Relaxed structures from a DFT study of NiCp adsorbed on Al/Ni-terminated NiAl(110) precovered with 2.1 I per nm²

They can include metastable forms and reference structures, such as a clean host or a free molecule. Learned potentials proposed many of the starting structures, and made any amorphous part.

A slab (Al32C5H5I2Ni33), relaxed in rev-vdW-DF2 with the first 32 atoms held:
77
Lattice="9.9787 0 0 -3.3262 9.408 0 0 0 22.5" pbc="T T F"
Ni 0 0 6
Al 2.495 0 6
Ni 4.989 0 6
Al 7.484 0 6
Al -0.832 2.352 6
Ni 1.663 2.352 6
Al 4.158 2.352 6
Ni 6.652 2.352 6
Ni -1.663 4.704 6
Al 0.832 4.704 6
Ni 3.326 4.704 6
Al 5.821 4.704 6
Al -2.495 7.056 6
Ni 0 7.056 6
Al 2.495 7.056 6
Ni 4.989 7.056 6
Al 0.832 1.176 8.037
Ni 3.326 1.176 8.037
Al 5.821 1.176 8.037
Ni 8.316 1.176 8.037
Ni 0 3.528 8.037
Al 2.495 3.528 8.037
Ni 4.989 3.528 8.037
Al 7.484 3.528 8.037
Al -0.832 5.88 8.037
Ni 1.663 5.88 8.037
Al 4.158 5.88 8.037
Ni 6.653 5.88 8.037
Ni -1.663 8.232 8.037
Al 0.832 8.232 8.037
Ni 3.326 8.232 8.037
Al 5.821 8.232 8.037
Ni 4.97 0.034 10.042
Al 7.481 0.003 10.011
Al 9.125 2.33 10.001
Ni 6.614 2.36 10.041
Al 2.508 7.084 10.002
Ni 5.019 7.052 10.043
Ni -3.312 9.382 10.042
Al 2.491 0.002 10.059
Ni 1.659 2.354 10.078
Al 4.133 2.37 10.082
Al 0.826 4.707 10.096
Ni 3.323 4.708 10.079
Al 5.817 4.707 10.059
Ni 8.311 4.708 10.079
Al -2.477 7.043 10.082
Ni -0.005 7.058 10.079
Ni 8.273 1.127 11.956
Ni 3.304 1.213 12.022
Ni -0.111 3.385 11.967
Ni 4.95 3.538 12.024
Ni 6.693 5.872 12.023
Ni 1.759 6.031 11.968
Ni -1.643 8.198 12.023
Ni 3.359 8.29 11.956
Al 0.753 1.175 12.098
Al 5.815 1.181 12.147
Al 7.496 3.463 12.096
Al 4.13 5.955 12.1
Al 0.898 8.242 12.098
Al 5.818 8.235 12.136
Al 2.406 3.59 12.215
Al -0.75 5.821 12.238
Ni 0.837 4.695 13.756
I 2.432 0.056 14.291
I 5.73 4.768 14.292
H 0.291 2.423 15.433
H 2.833 3.368 15.393
C 1.926 3.969 15.416
H 2.711 6.078 15.439
C 0.585 3.469 15.456
C -0.302 4.586 15.531
C 1.862 5.399 15.459
C 0.488 5.779 15.533
H -1.386 4.536 15.584
H 0.111 6.796 15.591

A slab (Al32C5H5I2Ni33), relaxed in rev-vdW-DF2 with the first 32 atoms held:
77
Lattice="9.9787 0 0 -3.3262 9.408 0 0 0 22.5" pbc="T T F"
Ni 0 0 6
Al 2.495 0 6
Ni 4.989 0 6
Al 7.484 0 6
Al -0.832 2.352 6
Ni 1.663 2.352 6
Al 4.158 2.352 6
Ni 6.652 2.352 6
Ni -1.663 4.704 6
Al 0.832 4.704 6
Ni 3.326 4.704 6
Al 5.821 4.704 6
Al -2.495 7.056 6
Ni 0 7.056 6
Al 2.495 7.056 6
Ni 4.989 7.056 6
Al 0.832 1.176 8.037
Ni 3.326 1.176 8.037
Al 5.821 1.176 8.037
Ni 8.316 1.176 8.037
Ni 0 3.528 8.037
Al 2.495 3.528 8.037
Ni 4.989 3.528 8.037
Al 7.484 3.528 8.037
Al -0.832 5.88 8.037
Ni 1.663 5.88 8.037
Al 4.158 5.88 8.037
Ni 6.653 5.88 8.037
Ni -1.663 8.232 8.037
Al 0.832 8.232 8.037
Ni 3.326 8.232 8.037
Al 5.821 8.232 8.037
Ni 6.649 2.34 10.041
Al 9.127 2.33 10.027
Ni 3.32 4.706 10.047
Al 5.821 4.702 10.042
Al 2.513 7.079 10.027
Ni 4.993 7.063 10.042
Al 4.159 9.406 10.028
Al 2.493 0.003 10.057
Ni 4.987 0.031 10.066
Ni 1.679 2.364 10.073
Al 4.138 2.372 10.06
Ni -1.657 4.701 10.052
Al 0.831 4.708 10.091
Al -2.474 7.034 10.058
Ni -0.018 7.05 10.069
Ni 6.654 9.377 10.078
Ni 8.283 1.143 11.998
Ni 3.319 1.226 12.018
Ni -0.09 3.43 11.965
Ni 4.972 3.564 11.982
Ni 6.669 5.841 11.98
Ni 1.753 5.989 11.971
Ni -1.646 8.172 12.013
Ni 3.344 8.274 11.999
Al 0.782 1.203 12.075
Al 5.765 1.251 12.103
Al 4.182 5.877 12.142
Al 5.877 8.15 12.103
Al 0.874 8.216 12.072
Al 7.458 3.528 12.151
Al 2.444 3.597 12.247
Al -0.778 5.817 12.263
Ni 0.839 4.702 13.784
I 2.359 0.076 14.279
I 4.266 9.337 14.299
H 0.041 2.512 15.458
H 2.667 3.196 15.457
C 0.439 3.524 15.481
C 1.825 3.885 15.464
C -0.331 4.727 15.536
C 1.907 5.314 15.498
C 0.578 5.833 15.545
H 2.821 5.902 15.491
H -1.416 4.791 15.573
H 0.305 6.885 15.588

A slab (Al32C5H5I2Ni33), relaxed in rev-vdW-DF2 with the first 32 atoms held:
77
Lattice="9.9787 0 0 -3.3262 9.408 0 0 0 22.5" pbc="T T F"
Ni 0 0 6
Al 2.495 0 6
Ni 4.989 0 6
Al 7.484 0 6
Al -0.832 2.352 6
Ni 1.663 2.352 6
Al 4.158 2.352 6
Ni 6.652 2.352 6
Ni -1.663 4.704 6
Al 0.832 4.704 6
Ni 3.326 4.704 6
Al 5.821 4.704 6
Al -2.495 7.056 6
Ni 0 7.056 6
Al 2.495 7.056 6
Ni 4.989 7.056 6
Al 0.832 1.176 8.037
Ni 3.326 1.176 8.037
Al 5.821 1.176 8.037
Ni 8.316 1.176 8.037
Ni 0 3.528 8.037
Al 2.495 3.528 8.037
Ni 4.989 3.528 8.037
Al 7.484 3.528 8.037
Al -0.832 5.88 8.037
Ni 1.663 5.88 8.037
Al 4.158 5.88 8.037
Ni 6.653 5.88 8.037
Ni -1.663 8.232 8.037
Al 0.832 8.232 8.037
Ni 3.326 8.232 8.037
Al 5.821 8.232 8.037
Ni 6.67 2.356 10.041
Al 0.856 4.72 10.031
Al 5.849 4.684 10.034
Ni 8.317 4.686 10.041
Al 2.509 7.046 10.028
Al 4.151 9.38 10.032
Ni 0.023 0.012 10.074
Al 2.484 0.008 10.053
Ni 1.659 2.327 10.074
Al 4.157 2.344 10.058
Al 9.145 2.354 10.099
Ni 3.348 4.717 10.052
Ni 4.984 7.031 10.052
Al -2.488 7.06 10.058
Ni 0.003 7.068 10.065
Ni 1.653 9.401 10.065
Ni 8.232 1.034 11.987
Ni 3.307 1.196 12.022
Ni 5.044 3.517 11.965
Ni 0.107 3.655 11.986
Ni 6.681 5.833 11.964
Ni 1.684 5.915 12.003
Ni -1.688 8.244 12.021
Al 0.834 8.23 12.048
Ni 3.3 8.201 12.003
Al 5.826 1.19 12.113
Al 2.537 3.534 12.118
Al 4.261 5.807 12.14
Al -0.843 5.871 12.113
Al 5.83 8.19 12.118
Al 0.709 1.263 12.224
Al 7.54 3.489 12.252
Ni 9.116 2.376 13.781
I 2.77 6.862 14.313
I -0.614 9.251 14.288
H 7.121 3.841 15.317
H 7.113 1.13 15.432
C 7.998 3.199 15.386
H -0.276 4.668 15.424
C 7.992 1.77 15.463
C -0.62 3.637 15.458
C 9.344 1.327 15.59
C 0.211 2.483 15.588
H 9.669 0.293 15.682
H 1.294 2.486 15.679

A slab (Al32I2Ni32), relaxed in rev-vdW-DF2 with the first 32 atoms held:
66
Lattice="9.9787 0 0 -3.3262 9.408 0 0 0 22.5" pbc="T T F"
Ni 0 0 6
Al 2.495 0 6
Ni 4.989 0 6
Al 7.484 0 6
Al -0.832 2.352 6
Ni 1.663 2.352 6
Al 4.158 2.352 6
Ni 6.652 2.352 6
Ni -1.663 4.704 6
Al 0.832 4.704 6
Ni 3.326 4.704 6
Al 5.821 4.704 6
Al -2.495 7.056 6
Ni 0 7.056 6
Al 2.495 7.056 6
Ni 4.989 7.056 6
Al 0.832 1.176 8.037
Ni 3.326 1.176 8.037
Al 5.821 1.176 8.037
Ni 8.316 1.176 8.037
Ni 0 3.528 8.037
Al 2.495 3.528 8.037
Ni 4.989 3.528 8.037
Al 7.484 3.528 8.037
Al -0.832 5.88 8.037
Ni 1.663 5.88 8.037
Al 4.158 5.88 8.037
Ni 6.653 5.88 8.037
Ni -1.663 8.232 8.037
Al 0.832 8.232 8.037
Ni 3.326 8.232 8.037
Al 5.821 8.232 8.037
Al 7.483 0.001 10.032
Al -0.833 2.353 10.03
Al 0.83 4.705 10.033
Al 2.493 7.057 10.03
Ni 0.012 0.001 10.055
Al 2.494 0.001 10.058
Ni 4.976 0.001 10.055
Ni 1.666 2.34 10.055
Al 4.157 2.353 10.081
Ni 6.647 2.365 10.055
Ni 3.338 4.705 10.056
Al 5.82 4.705 10.058
Ni 8.302 4.706 10.055
Ni 4.992 7.045 10.056
Ni -0.006 7.068 10.055
Al 7.483 7.057 10.081
Ni 3.326 1.176 12.021
Ni 8.305 1.164 11.965
Ni 0.008 3.543 11.965
Ni 4.99 3.528 12.021
Ni 1.652 5.867 11.964
Ni 6.653 5.88 12.022
Ni -1.663 8.232 12.021
Ni 3.334 8.247 11.964
Al 0.762 1.225 12.119
Al 5.836 1.166 12.136
Al 2.477 3.541 12.132
Al 7.55 3.482 12.117
Al -0.816 5.869 12.136
Al 4.088 5.929 12.12
Al 0.897 8.185 12.117
Al 5.803 8.245 12.132
I 2.473 0.013 14.274
I 5.792 4.723 14.274
